Relaxed crystal structures

TiMoSi4 (P4/mmm), relaxed in r2SCAN:
{"group": "P4/mmm", "cell": {"a": 3.187, "c": 8.072}, "sites": [["Ti", "1a", 0, 0, 0], ["Mo", "1d", 0.5, 0.5, 0.5], ["Si", "2g", 0, 0, 0.3366], ["Si", "2h", 0.5, 0.5, 0.174]]}

TiMoSi4 (Cmmm), relaxed in r2SCAN:
{"group": "Cmmm", "cell": {"a": 7.96, "b": 4.553, "c": 4.524}, "sites": [["Ti", "2a", 0, 0, 0], ["Mo", "2c", 0.5, 0, 0.5], ["Si", "4g", 0.3304, 0, 0], ["Si", "4h", 0.1653, 0, 0.5]]}

TiWSi4 (P4/mmm), relaxed in PBEsol:
{"group": "P4/mmm", "cell": {"a": 3.184, "c": 8.032}, "sites": [["Ti", "1a", 0, 0, 0], ["W", "1d", 0.5, 0.5, 0.5], ["Si", "2g", 0, 0, 0.3342], ["Si", "2h", 0.5, 0.5, 0.1708]]}

TiIrBe2 (Fm-3m), relaxed in r2SCAN:
{"group": "Fm-3m", "cell": {"a": 5.658}, "sites": [["Ti", "4a", 0, 0, 0], ["Ir", "4b", 0.5, 0.5, 0.5], ["Be", "8c", 0.25, 0.25, 0.25]]}

Ti3Ir2PtBe6 (Immm), relaxed in r2SCAN:
{"group": "Immm", "cell": {"a": 4.003, "b": 12.011, "c": 5.688}, "sites": [["Pt", "2a", 0, 0, 0], ["Ir", "4g", 0, 0.3339, 0], ["Ti", "2c", 0.5, 0.5, 0], ["Ti", "4h", 0, 0.327, 0.5], ["Be", "4j", 0.5, 0, 0.2451], ["Be", "8l", 0, 0.165, 0.247]]}

TiReAl2 (Fm-3m), relaxed in r2SCAN:
{"group": "Fm-3m", "cell": {"a": 6.184}, "sites": [["Ti", "4a", 0, 0, 0], ["Re", "4b", 0.5, 0.5, 0.5], ["Al", "8c", 0.25, 0.25, 0.25]]}

TiMoSi4 (Cccm), relaxed in PBEsol:
{"group": "Cccm", "cell": {"a": 8.013, "b": 4.637, "c": 8.735}, "sites": [["Ti", "4a", 0, 0, 0.25], ["Mo", "4e", 0.25, 0.25, 0], ["Si", "8g", 0.3459, 0, 0.25], ["Si", "8l", 0.5847, 0.2508, 0]]}
